CaSnPbCl6 (P312)

CaSnPbCl6 was built from CdSn2Cl6 (P-31m; itself a randomly generated crystal) by replacing 50% of the Sn by Pb in an ordered pattern, then replacing Cd by Ca.

Method
We optimised the atoms and lattice with plane-wave PBEsol in VASP, keeping the symmetry. We then ran the hybrid HSE03 (VASP) on the result. For comparison we relaxed it with the machine-learned potential PET-OMat-S.

Computing times, on virtual CPUs of a shared server
Method | k-points | One run
PBEsol (VASP) | 4×4×4 | 94 s on 1 CPU
HSE03 (VASP) | 2×2×2 | 5.7 min on 1 CPU
PET-OMat-S | n/a | under 1 s on 1 CPU
One run is the wall time to compute the 9-atom cell from scratch, at fixed geometry with those k-points, plus any analysis of its bands, orbitals and charges, which differs between methods.

Spin-orbit coupling is left out of the properties listed below, though the crystal holds Pb.

Structure
data_CaSnPbCl6
_symmetry_space_group_name_H-M 'P312'
_symmetry_Int_Tables_number 149
_cell_length_a 7.079
_cell_length_b 7.079
_cell_length_c 6.061
_cell_angle_alpha 90
_cell_angle_beta 90
_cell_angle_gamma 120
loop_
_atom_site_label
_atom_site_fract_x
_atom_site_fract_y
_atom_site_fract_z
Cl1 0.3301 0.325 0.2418
Ca1 0 0 0
Pb1 0.3333 0.6667 0.5
Sn1 0.6667 0.3333 0.5

Properties
Band gap (eV): PBEsol gives 2.81, HSE03 gives 3.58
Formation energy (eV/atom): PBEsol gives −1.516, PET-OMat-S gives −1.686
Volume per atom (Å³): PBEsol gives 29.22, PET-OMat-S gives 30.96
Bulk modulus (GPa): PBEsol gives 31, PET-OMat-S gives 28
Harmonic-mean electron mass (m_e): PBEsol gives 0.606
Harmonic-mean hole mass (m_e): PBEsol gives 0.85

In PBEsol the gap is direct; the valence edge is mainly Cl p and Sn s; the conduction edge is mainly Sn p and Pb p. Local-orbital WC in the program GPAW disagrees on the harmonic-mean electron mass, giving 0.794 m_e.

Stability
At 0 K, PBEsol finds a vibration that is very soft or unstable.